Relaxed crystal structures

LaFe3Ge (P4/nmm), relaxed in r2SCAN:
{"group": "P4/nmm", "origin": 2, "cell": {"a": 4.256, "c": 9.768}, "sites": [["La", "2c", 0.25, 0.25, 0.6306], ["Fe", "4f", 0.75, 0.25, 0.1311], ["Fe", "2c", 0.25, 0.25, -0.0008], ["Ge", "2c", 0.25, 0.25, 0.2754]]}

La2Fe5Ge2 (R-3m), relaxed in r2SCAN:
{"group": "R-3m", "cell": {"a": 5.414, "c": 36.628}, "sites": [["La", "6c", 0, 0, 0.0514], ["La", "6c", 0, 0, 0.1498], ["Fe", "3b", 0, 0, 0.5], ["Ge", "6c", 0, 0, 0.2781], ["Ge", "6c", 0, 0, 0.3855], ["Fe", "9e", 0.5, 0, 0], ["Fe", "18h", 0.4904, 0.5096, 0.1077]]}

LaFe3Ge (Cm), relaxed in r2SCAN:
{"group": "Cm", "cell": {"a": 10.358, "b": 4.239, "c": 4.512, "beta": 115.72}, "sites": [["La", "2a", 0, 0, 0], ["Fe", "2a", 0.2608, 0, 0.6812], ["Fe", "2a", 0.3643, 0, 0.292], ["Fe", "2a", 0.6399, 0, 0.6941], ["Ge", "2a", 0.7493, 0, 0.2985]]}

La2Fe3Co3Ge2 (P-4m2), relaxed in r2SCAN:
{"group": "P-4m2", "cell": {"a": 4.159, "c": 9.849}, "sites": [["La", "2g", 0, 0.5, 0.7489], ["Co", "1a", 0, 0, 0], ["Ge", "1b", 0.5, 0.5, 0], ["Fe", "1c", 0.5, 0.5, 0.5], ["Ge", "1d", 0, 0, 0.5], ["Fe", "2g", 0, 0.5, 0.1299], ["Co", "2g", 0, 0.5, 0.3728]]}
